Relaxed structures from a DFT study of Bi on N's site at the I1 stacking fault on (0001) in AlN (P63mc)

They can include metastable forms and reference structures, such as a clean host or a free molecule. Learned potentials proposed many of the starting structures, and made any amorphous part.

A guest at one site (Al132BiN131), relaxed in r2SCAN:
264
Lattice="9.3213 -5.3817 0 0 10.7633 0 -1.5536 0.8969 27.4203" pbc="T T T"
N 4.669 -2.695 1.837
N 7.76 -2.686 1.829
N 6.222 -0.004 1.837
N 4.668 2.696 1.829
N 7.759 2.687 1.837
N 0 5.392 1.837
N 3.107 5.392 1.837
N 6.206 5.377 1.837
N 1.554 8.064 1.829
N 0.001 0.001 1.87
N 3.106 0.001 1.871
N 1.554 2.69 1.87
Al 6.213 -1.793 2.441
Al 4.682 0.908 2.414
Al 7.768 0.898 2.44
Al -0.02 3.602 2.414
Al 3.127 3.602 2.414
Al 6.215 3.589 2.441
Al 1.554 6.278 2.441
Al 4.661 6.279 2.44
Al 7.746 6.29 2.414
Al -0.002 8.947 2.414
Al 3.109 8.946 2.414
Al 1.554 0.898 2.459
N 6.213 -1.792 4.338
N 4.699 0.915 4.295
N 7.768 0.898 4.335
N -0.034 3.613 4.295
N 3.141 3.613 4.295
N 6.216 3.589 4.338
N 1.554 6.277 4.338
N 4.661 6.279 4.335
N 7.73 6.296 4.295
N -0.004 8.929 4.295
N 3.112 8.929 4.295
N 1.553 0.898 4.412
Al 3.194 -0.049 4.822
Al 1.553 2.792 4.822
Al -0.087 10.714 4.822
Al 7.767 -2.689 4.935
Al 6.225 -0.001 4.937
Al 4.662 2.692 4.935
Al 7.76 2.683 4.937
Al -0.004 5.393 4.937
Al 3.111 5.393 4.937
Al 6.203 5.38 4.937
Al 1.554 8.072 4.935
Al 4.668 8.065 4.937
N 3.195 -0.05 6.672
N 1.553 2.793 6.672
N -0.088 10.713 6.672
N 4.677 -2.696 6.834
N 7.788 -2.702 6.846
N 6.227 -0.01 6.834
Al 1.553 0.898 6.752
N 4.641 2.68 6.846
N 7.751 2.686 6.834
N 0.003 5.4 6.834
N 3.104 5.399 6.834
N 6.201 5.371 6.834
N 1.554 8.096 6.846
Al 3.126 -1.781 7.432
Al 6.23 -1.802 7.441
Al 4.66 0.875 7.432
Al 7.768 0.898 7.429
Al 0.02 3.599 7.432
Al 3.087 3.599 7.432
Al 6.198 3.579 7.441
Al 1.554 6.298 7.441
Al 4.661 6.279 7.429
Al 7.768 6.257 7.432
Al -0.019 8.982 7.432
Bi 1.554 0.898 9.192
N 7.768 0.898 9.327
N 4.661 6.279 9.327
N 6.249 -1.813 9.353
N 4.794 0.869 9.351
N 6.18 3.569 9.353
N -0.042 3.718 9.351
N 3.149 3.718 9.351
N 1.553 6.319 9.353
N 7.635 6.251 9.351
N -0.092 8.869 9.351
N 3.198 8.869 9.351
Al 7.805 -2.711 9.949
Al 6.301 -0.03 9.949
Al 7.697 2.632 9.949
Al 4.623 2.67 9.949
Al 6.127 5.351 9.949
Al -0.016 5.473 9.949
Al 3.123 5.473 9.949
Al 4.731 8.014 9.949
Al 1.553 8.116 9.949
Al 3.466 -0.207 10.11
Al 1.554 3.106 10.11
Al -0.359 10.557 10.109
N 7.782 -2.698 11.865
N 6.236 -0.009 11.86
N 4.647 2.684 11.865
N 7.748 2.678 11.86
N -0.002 5.406 11.86
N 3.109 5.406 11.86
N 6.193 5.372 11.86
N 1.553 8.089 11.865
N 4.68 8.06 11.86
N 3.19 -0.047 11.957
N 1.553 2.787 11.957
N -0.083 10.716 11.957
Al 1.554 0.898 12.36
Al 6.225 -1.799 12.455
Al 4.7 0.902 12.501
Al 7.768 0.898 12.47
Al -0.023 3.621 12.5
Al 3.13 3.621 12.501
Al 6.203 3.583 12.455
Al 1.553 6.292 12.455
Al 4.661 6.28 12.47
Al 7.728 6.283 12.501
Al -0.016 8.934 12.5
Al 3.123 8.934 12.501
N 1.554 0.898 14.326
N 7.752 -4.476 14.395
N 6.211 -1.791 14.368
N 4.677 0.905 14.395
N 7.768 0.898 14.377
N -0.015 3.598 14.395
N 3.122 3.598 14.395
N 6.218 3.59 14.368
N 1.554 6.275 14.368
N 4.661 6.279 14.377
N -0.001 8.952 14.395
N 3.109 8.952 14.395
Al 6.206 -3.579 14.986
Al 1.554 -0.89 14.961
Al 4.66 -0.896 14.976
Al 7.756 -0.893 14.986
Al 0.006 1.791 14.961
Al 3.102 1.791 14.961
Al 6.223 1.803 14.987
Al 1.554 4.485 14.976
Al 4.672 4.488 14.986
Al 7.769 4.486 14.976
Al 0.003 7.165 14.986
Al 3.104 7.165 14.987
N 6.21 -3.583 16.876
N 1.554 -0.893 16.86
N 4.661 -0.896 16.869
N 7.762 -0.895 16.876
N 0.003 1.793 16.859
N 3.105 1.793 16.86
N 6.219 1.799 16.876
N 1.554 4.485 16.869
N 4.667 4.487 16.876
N 7.768 4.485 16.869
N 0.002 7.17 16.876
N 3.106 7.17 16.876
Al 7.77 -4.482 17.449
Al 3.105 -1.793 17.45
Al 4.659 0.899 17.45
Al -0.001 3.586 17.449
Al 3.108 3.586 17.45
Al 0.003 8.97 17.449
Al 6.211 -1.791 17.462
Al 1.554 0.898 17.451
Al 7.768 0.897 17.463
Al 6.218 3.591 17.462
Al 1.554 6.275 17.462
Al 4.661 6.279 17.463
N 7.769 -4.483 19.345
N 3.106 -1.793 19.345
N 1.554 0.898 19.345
N 4.66 0.898 19.345
N 0 3.587 19.345
N 3.108 3.587 19.345
N 0.001 8.97 19.345
N 6.213 -1.793 19.353
N 7.768 0.897 19.354
N 6.216 3.589 19.353
N 1.554 6.278 19.353
N 4.661 6.279 19.354
Al 6.216 -3.588 19.935
Al 1.554 -0.896 19.932
Al 4.659 -0.895 19.934
Al 7.769 -0.898 19.935
Al 0 1.794 19.933
Al 3.107 1.794 19.932
Al 6.213 1.794 19.935
Al 1.554 4.482 19.933
Al 4.66 4.484 19.935
Al 7.77 4.487 19.933
Al 0.001 7.177 19.935
Al 3.107 7.177 19.935
N 6.216 -3.588 21.828
N 1.553 -0.895 21.826
N 4.661 -0.896 21.827
N 7.769 -0.898 21.828
N 0 1.794 21.826
N 3.106 1.794 21.826
N 6.214 1.794 21.827
N 1.553 4.483 21.827
N 4.66 4.485 21.828
N 7.769 4.487 21.827
N 0 7.178 21.828
N 3.107 7.177 21.827
Al 7.769 -4.484 22.415
Al 3.106 -1.793 22.412
Al 6.215 -1.794 22.413
Al 1.553 0.898 22.414
Al 4.66 0.898 22.412
Al 7.768 0.897 22.411
Al 0 3.587 22.415
Al 3.106 3.587 22.414
Al 6.216 3.589 22.411
Al 1.554 6.278 22.411
Al 4.662 6.28 22.411
Al 0.001 8.972 22.414
N 7.77 -4.483 24.309
N 3.105 -1.792 24.304
N 6.216 -1.794 24.307
N 1.552 0.898 24.308
N 4.659 0.899 24.304
N 7.768 0.896 24.304
N 0 3.586 24.309
N 3.106 3.587 24.308
N 6.216 3.589 24.303
N 1.554 6.277 24.303
N 4.662 6.28 24.304
N 0 8.972 24.308
Al 6.215 -3.588 24.894
Al 1.554 -0.895 24.895
Al 4.66 -0.896 24.887
Al 7.769 -0.897 24.894
Al 0 1.794 24.899
Al 3.106 1.793 24.895
Al 6.214 1.795 24.887
Al 1.552 4.485 24.895
Al 4.662 4.486 24.886
Al 7.767 4.487 24.895
Al 0 7.175 24.886
Al 3.107 7.176 24.887
N 6.216 -3.59 26.79
N 1.555 -0.893 26.79
N 4.66 -0.896 26.775
N 7.771 -0.896 26.79
N 0 1.794 26.797
N 3.106 1.792 26.79
N 6.214 1.795 26.777
N 1.551 4.485 26.79
N 4.661 4.486 26.775
N 7.766 4.488 26.79
N 0 7.176 26.775
N 3.107 7.176 26.777
Al 7.769 -4.484 27.384
Al 3.112 -1.795 27.367
Al 6.211 -1.791 27.363
Al 1.553 0.898 27.384
Al 4.665 0.894 27.367
Al 7.768 0.903 27.367
Al 0 3.588 27.384
Al 3.111 3.591 27.363
Al 6.209 3.586 27.367
Al 1.553 6.285 27.367
Al 4.656 6.276 27.367
Al 0 8.966 27.363

A guest at one site (Al132BiN131), relaxed in r2SCAN:
264
Lattice="9.3213 -5.3817 0 0 10.7633 0 -1.5536 0.8969 27.4203" pbc="T T T"
Bi 1.554 2.691 1.722
N 4.661 -2.691 1.856
N 7.635 -2.662 1.88
N 3.148 -0.129 1.88
N 6.18 0.02 1.882
N 4.793 2.72 1.88
N 7.768 2.691 1.856
N 6.249 5.401 1.882
N -0.091 5.482 1.88
N 3.199 5.482 1.88
N 1.554 8.033 1.882
N -0.041 10.634 1.88
Al 7.805 -4.464 2.477
Al 6.128 -1.763 2.477
Al 4.624 0.918 2.477
Al 7.698 0.956 2.477
Al 6.301 3.619 2.477
Al 1.554 6.236 2.477
Al 4.731 6.338 2.477
Al -0.016 8.879 2.477
Al 3.123 8.879 2.477
Al 8.963 -1.587 2.641
Al 1.554 0.483 2.641
Al 3.466 3.795 2.641
N 7.78 -4.478 4.392
N 6.194 -1.784 4.388
N 4.649 0.904 4.392
N 7.75 0.91 4.388
N 6.235 3.597 4.388
N 1.554 6.265 4.392
N 4.679 6.291 4.388
N -0.002 8.947 4.388
N 3.109 8.947 4.388
N 1.554 0.803 4.49
N -0.081 3.635 4.49
N 3.189 3.635 4.49
Al 1.554 2.691 4.89
Al 4.661 -2.691 4.997
Al 7.728 -2.698 5.029
Al 3.134 -0.031 5.029
Al 6.206 0.005 4.985
Al 4.701 2.683 5.029
Al 7.768 2.691 4.997
Al -0.014 5.42 5.029
Al 3.121 5.42 5.029
Al 6.223 5.387 4.985
Al 1.554 8.062 4.985
Al -0.026 10.732 5.029
N 1.554 2.691 6.835
N 4.661 -2.691 6.891
N 7.75 -2.7 6.911
N 3.125 -0.011 6.911
N 6.217 -0.001 6.885
N 4.679 2.681 6.911
N 7.768 2.691 6.891
N -0.001 5.402 6.911
N 3.108 5.402 6.911
N 6.212 5.38 6.885
N 1.554 8.075 6.885
N -0.017 10.752 6.911
Al 1.554 0.902 7.449
Al 0.005 3.585 7.449
Al 3.103 3.585 7.449
Al 6.208 -1.79 7.488
Al 4.67 0.892 7.494
Al 7.762 0.9 7.488
Al 6.22 3.591 7.488
Al 1.554 6.289 7.494
Al 4.667 6.282 7.488
Al 7.759 6.273 7.494
Al 0 8.962 7.488
Al 3.107 8.962 7.488
N 6.211 -1.791 9.378
N 1.554 0.899 9.354
N 4.663 0.895 9.382
N 7.764 0.898 9.378
N 0.002 3.587 9.354
N 3.106 3.587 9.354
N 6.218 3.591 9.379
N 1.554 6.282 9.382
N 4.665 6.28 9.378
N 7.765 6.277 9.382
N 0.001 8.965 9.378
N 3.106 8.965 9.379
Al 1.554 2.691 9.946
Al 4.661 -2.691 9.966
Al 7.771 -2.688 9.953
Al 0.004 0.001 9.953
Al 3.104 0.001 9.953
Al 6.214 0 9.969
Al 4.658 2.693 9.953
Al 7.768 2.691 9.967
Al -0.001 5.378 9.953
Al 3.108 5.378 9.953
Al 6.215 5.382 9.969
Al 1.554 8.072 9.969
N 7.769 -2.689 11.849
N 0.002 0 11.849
N 3.105 0.001 11.849
N 1.553 2.691 11.844
N 4.659 2.692 11.849
N 0 5.38 11.849
N 3.108 5.38 11.849
N 4.661 -2.691 11.857
N 6.214 0 11.859
N 7.768 2.691 11.857
N 6.215 5.382 11.858
N 1.554 8.072 11.858
Al 7.77 -4.483 12.436
Al 3.107 -1.792 12.44
Al 6.216 -1.795 12.44
Al 1.553 0.899 12.436
Al 4.659 0.898 12.437
Al 7.769 0.896 12.44
Al 0.001 3.587 12.436
Al 3.106 3.587 12.436
Al 6.213 3.587 12.44
Al 1.554 6.276 12.436
Al 4.66 6.278 12.441
Al 0 8.971 12.441
N 7.769 -4.484 14.344
N 3.107 -1.793 14.345
N 6.216 -1.795 14.346
N 1.553 0.899 14.343
N 4.66 0.898 14.344
N 7.769 0.896 14.346
N 0.001 3.587 14.343
N 3.106 3.587 14.343
N 6.213 3.587 14.345
N 1.553 6.277 14.344
N 4.66 6.279 14.347
N 0 8.97 14.347
Al 6.215 -3.588 14.944
Al 1.554 -0.895 14.942
Al 4.662 -0.897 14.942
Al 7.77 -0.898 14.945
Al 0 1.795 14.944
Al 3.106 1.795 14.943
Al 6.215 1.793 14.942
Al 1.553 4.484 14.944
Al 4.659 4.484 14.942
Al 7.767 4.486 14.942
Al 0.001 7.175 14.944
Al 3.106 7.176 14.942
N 6.216 -3.587 16.837
N 1.554 -0.894 16.834
N 4.663 -0.898 16.834
N 7.77 -0.898 16.838
N 0 1.796 16.838
N 3.106 1.795 16.837
N 6.216 1.793 16.834
N 1.552 4.484 16.838
N 4.659 4.483 16.834
N 7.767 4.487 16.834
N 0 7.174 16.837
N 3.105 7.175 16.834
Al 7.77 -4.484 17.424
Al 3.107 -1.794 17.416
Al 6.216 -1.793 17.423
Al 1.552 0.898 17.424
Al 4.661 0.897 17.416
Al 7.768 0.895 17.423
Al 0 3.588 17.428
Al 3.106 3.589 17.424
Al 6.214 3.588 17.416
Al 1.554 6.277 17.424
Al 4.66 6.278 17.415
Al 0 8.971 17.415
N 7.771 -4.485 19.319
N 3.107 -1.794 19.307
N 6.216 -1.791 19.319
N 1.551 0.897 19.319
N 4.661 0.897 19.305
N 7.766 0.894 19.319
N 0 3.588 19.326
N 3.106 3.59 19.319
N 6.214 3.588 19.307
N 1.555 6.276 19.319
N 4.66 6.278 19.304
N 0 8.97 19.304
Al 4.656 -0.894 19.896
Al 7.769 -0.897 19.913
Al 0 1.795 19.913
Al 3.111 1.792 19.893
Al 6.209 1.796 19.896
Al 1.553 4.484 19.913
Al 4.665 4.488 19.896
Al 7.768 4.479 19.896
Al 0 7.18 19.892
Al 3.112 7.178 19.896
Al 6.211 7.173 19.892
Al 1.553 9.861 19.896
N 4.653 -0.892 21.787
N 7.769 -0.898 21.82
N 0 1.795 21.82
N 3.115 1.789 21.779
N 6.206 1.798 21.787
N 1.553 4.484 21.82
N 4.669 4.49 21.787
N 7.768 4.475 21.787
N 0 7.185 21.779
N 3.116 7.18 21.787
N 6.207 7.171 21.779
N 1.553 9.857 21.787
Al 3.107 -1.794 22.39
Al 6.193 -1.804 22.364
Al 1.573 0.884 22.364
Al 4.662 0.896 22.39
Al 7.766 0.921 22.364
Al 0 3.588 22.409
Al 3.129 3.577 22.364
Al 6.214 3.588 22.39
Al 1.555 6.302 22.364
Al 4.66 6.278 22.39
Al 7.748 6.265 22.364
Al 0 8.971 22.39
N 6.176 -1.811 24.244
N 1.587 0.872 24.244
N 7.763 0.938 24.244
N 3.145 3.571 24.244
N 1.558 6.32 24.244
N 7.734 6.254 24.244
N 3.107 -1.794 24.285
N 4.662 0.896 24.288
N 6.214 3.588 24.285
N 4.659 6.278 24.288
N 0 8.971 24.288
N 0 3.588 24.361
Al 7.681 -0.847 24.771
Al 0 1.694 24.771
Al 1.64 4.535 24.771
Al 4.65 -0.895 24.887
Al 3.108 1.793 24.885
Al 6.207 1.802 24.887
Al 4.672 4.487 24.887
Al 7.764 4.474 24.887
Al 0 7.177 24.884
Al 3.114 7.184 24.887
Al 6.213 7.175 24.884
Al 1.557 9.856 24.887
N 7.68 -0.846 26.622
N 0 1.692 26.622
N 1.642 4.536 26.622
Al 0 3.588 26.703
N 6.234 -3.576 26.795
N 4.648 -0.886 26.783
N 3.087 1.805 26.795
N 6.198 1.8 26.783
N 4.674 4.496 26.783
N 7.771 4.468 26.783
N 0 7.153 26.795
N 3.123 7.181 26.783
N 1.551 9.85 26.783
Al 3.107 -1.794 27.379
Al 6.215 -1.771 27.382
Al -1.533 0.886 27.382
Al 1.534 0.886 27.382
Al 4.645 0.906 27.39
Al 7.749 0.885 27.382
Al 3.106 3.61 27.382
Al 6.214 3.588 27.379
Al 1.573 6.267 27.382
Al 4.677 6.288 27.39
Al 0 8.951 27.39

A guest at one site (Al132BiN131), relaxed in r2SCAN:
264
Lattice="9.3213 -5.3817 0 0 10.7633 0 -1.5536 0.8969 27.4203" pbc="T T T"
Al 3.467 -0.206 0.151
Al 1.554 3.105 0.151
Al 8.963 5.175 0.151
N 7.78 -2.697 1.902
N 6.235 -0.009 1.898
N 4.649 2.685 1.902
N 7.75 2.679 1.898
N -0.001 5.405 1.898
N 3.109 5.405 1.898
N 6.194 5.373 1.898
N 1.554 8.087 1.902
N 4.679 8.061 1.898
N 3.189 -0.046 2
N 1.554 2.786 2
N -0.081 10.717 2
Al 1.554 0.898 2.4
Al 6.223 -1.798 2.495
Al 4.701 0.905 2.539
Al 7.768 0.898 2.507
Al -0.026 3.62 2.539
Al 3.134 3.62 2.539
Al 6.206 3.584 2.495
Al 1.554 6.29 2.495
Al 4.661 6.28 2.507
Al 7.728 6.287 2.539
Al -0.014 8.932 2.539
Al 3.121 8.932 2.539
N 1.554 0.898 4.345
N 7.75 -4.474 4.421
N 6.212 -1.792 4.395
N 4.679 0.908 4.421
N 7.768 0.898 4.401
N -0.017 3.6 4.421
N 3.125 3.6 4.421
N 6.217 3.59 4.395
N 1.554 6.277 4.395
N 4.661 6.28 4.401
N -0.001 8.95 4.421
N 3.108 8.95 4.421
Al 4.667 -2.693 4.998
Al 7.759 -2.685 5.004
Al 0.005 0.004 4.959
Al 3.103 0.004 4.959
Al 6.22 -0.003 4.998
Al 1.554 2.687 4.959
Al 4.67 2.697 5.004
Al 7.762 2.688 4.998
Al 0 5.39 4.998
Al 3.107 5.39 4.998
Al 6.208 5.379 4.998
Al 1.554 8.063 5.004
N 4.665 -2.691 6.889
N 7.765 -2.688 6.892
N 0.002 0.002 6.864
N 3.106 0.002 6.864
N 6.218 -0.002 6.889
N 1.554 2.69 6.864
N 4.664 2.693 6.892
N 7.764 2.691 6.889
N 0.001 5.387 6.889
N 3.106 5.387 6.889
N 6.211 5.38 6.889
N 1.554 8.07 6.892
Al 7.771 -4.486 7.463
Al 3.108 -1.789 7.463
Al 6.215 -1.793 7.479
Al 1.554 0.898 7.457
Al 4.658 0.895 7.463
Al 7.768 0.898 7.477
Al 0.004 3.588 7.463
Al 3.104 3.588 7.463
Al 6.214 3.588 7.479
Al 1.554 6.28 7.479
Al 4.661 6.28 7.477
Al -0.001 8.974 7.463
N 7.77 -4.485 9.359
N 3.108 -1.791 9.359
N 6.215 -1.793 9.368
N 1.553 0.898 9.354
N 4.659 0.897 9.359
N 7.768 0.898 9.367
N 0.002 3.588 9.359
N 3.105 3.588 9.359
N 6.215 3.589 9.369
N 1.554 6.279 9.369
N 4.661 6.28 9.367
N 0 8.973 9.359
Al 4.659 -2.689 9.95
Al 7.77 -2.691 9.947
Al 0.001 0.002 9.946
Al 3.105 0.002 9.945
Al 6.213 0.002 9.95
Al 1.553 2.69 9.946
Al 4.659 2.691 9.946
Al 7.77 2.693 9.95
Al 0 5.38 9.95
Al 3.107 5.381 9.95
Al 6.216 5.384 9.95
Al 1.553 8.076 9.946
N 4.66 -2.688 11.842
N 7.769 -2.69 11.841
N 0.001 0.002 11.84
N 3.105 0.003 11.839
N 6.213 0.002 11.842
N 1.553 2.691 11.84
N 4.66 2.693 11.84
N 7.769 2.692 11.842
N 0 5.381 11.842
N 3.108 5.382 11.842
N 6.216 5.384 11.842
N 1.553 8.074 11.84
Al 7.769 -4.483 12.429
Al 3.106 -1.791 12.426
Al 6.215 -1.793 12.427
Al 1.553 0.899 12.429
Al 4.659 0.899 12.426
Al 7.768 0.897 12.426
Al 0 3.588 12.429
Al 3.106 3.588 12.428
Al 6.215 3.589 12.425
Al 1.554 6.279 12.425
Al 4.662 6.281 12.426
Al 0.001 8.972 12.428
N 7.77 -4.484 14.336
N 3.106 -1.793 14.331
N 6.216 -1.795 14.335
N 1.553 0.898 14.336
N 4.659 0.898 14.331
N 7.768 0.895 14.332
N 0 3.586 14.336
N 3.106 3.587 14.335
N 6.216 3.588 14.331
N 1.554 6.277 14.331
N 4.662 6.28 14.332
N 0 8.971 14.335
Al 6.216 -3.589 14.934
Al 1.554 -0.896 14.935
Al 4.66 -0.897 14.927
Al 7.77 -0.898 14.934
Al 0 1.794 14.939
Al 3.106 1.792 14.935
Al 6.214 1.794 14.927
Al 1.552 4.484 14.934
Al 4.662 4.485 14.927
Al 7.767 4.486 14.934
Al 0 7.175 14.927
Al 3.107 7.175 14.927
N 1.555 -0.895 16.83
N 4.661 -0.897 16.815
N 7.771 -0.897 16.829
N 0 1.793 16.837
N 3.106 1.791 16.83
N 6.214 1.793 16.817
N 1.551 4.484 16.829
N 4.661 4.485 16.815
N 7.766 4.487 16.829
N 0 7.175 16.815
N 3.107 7.175 16.817
N 6.216 7.172 16.829
Al 7.769 -4.485 17.423
Al 3.112 -1.797 17.407
Al 6.211 -1.792 17.403
Al 1.553 0.897 17.423
Al 4.665 0.893 17.407
Al 7.769 0.902 17.406
Al 0 3.586 17.423
Al 3.111 3.59 17.403
Al 6.21 3.585 17.407
Al 1.553 6.284 17.407
Al 4.657 6.275 17.406
Al 0 8.965 17.403
N 7.769 -4.484 19.33
N 3.116 -1.799 19.297
N 6.207 -1.79 19.289
N 1.553 0.897 19.33
N 4.669 0.891 19.297
N 7.769 0.906 19.297
N 0 3.586 19.33
N 3.115 3.592 19.289
N 6.206 3.583 19.297
N 1.553 6.288 19.297
N 4.653 6.273 19.297
N 0 8.96 19.289
Al 4.66 -0.897 19.9
Al 7.749 -0.884 19.874
Al 0 1.794 19.919
Al 3.129 1.804 19.874
Al 6.215 1.794 19.9
Al 1.573 4.498 19.874
Al 4.662 4.485 19.9
Al 7.766 4.461 19.874
Al 0 7.174 19.9
Al 3.107 7.175 19.9
Al 6.193 7.186 19.874
Al 1.556 9.843 19.874
N 4.659 -0.896 21.798
N 7.734 -0.873 21.754
N 3.145 1.811 21.754
N 6.215 1.794 21.795
N 7.764 4.443 21.754
N 1.588 4.509 21.754
N 4.663 4.486 21.798
N 0 7.174 21.798
N 3.107 7.176 21.795
N 6.177 7.192 21.754
N 1.558 9.825 21.754
N 0 1.794 21.871
Al 1.64 0.847 22.281
Al 0 3.688 22.281
Al 7.682 6.229 22.281
Al 6.213 -1.793 22.395
Al 4.672 0.895 22.397
Al 7.765 0.907 22.397
Al 3.109 3.588 22.395
Al 6.207 3.579 22.397
Al 1.557 6.289 22.397
Al 4.65 6.276 22.397
Al 0 8.968 22.395
Al 3.115 8.961 22.397
N 1.642 0.847 24.132
N 0 3.69 24.132
N 7.68 6.228 24.132
Al 0 1.794 24.213
N 3.124 -1.799 24.293
N 6.235 -1.805 24.306
N 4.674 0.886 24.293
N 7.771 0.914 24.293
N 3.087 3.576 24.305
N 6.199 3.582 24.293
N 1.551 6.296 24.293
N 4.648 6.268 24.293
N 0 8.993 24.306
Al 1.573 -0.884 24.892
Al 4.677 -0.906 24.9
Al 7.788 -0.886 24.892
Al 3.107 1.772 24.892
Al 6.215 1.794 24.889
Al 1.534 4.496 24.892
Al 4.645 4.476 24.9
Al 7.749 4.497 24.892
Al 0.001 7.194 24.9
Al 3.107 7.176 24.889
Al 6.215 7.153 24.892
Bi 0.001 1.794 26.652
N 4.695 -0.916 26.812
N 7.727 -0.767 26.811
N 3.24 1.766 26.811
N 6.215 1.795 26.786
N 7.677 4.385 26.811
N 4.627 4.466 26.812
N 1.595 4.615 26.81
N 6.082 7.147 26.811
N 0 7.216 26.812
N 3.107 7.176 26.786
N 1.645 9.767 26.811
Al 6.251 -1.814 27.407
Al 4.748 0.866 27.408
Al 7.752 0.988 27.408
Al 6.144 3.529 27.408
Al 3.071 3.567 27.408
Al 4.574 6.248 27.408
Al 1.57 6.37 27.408
Al 3.178 8.911 27.408
Al 0 9.012 27.407
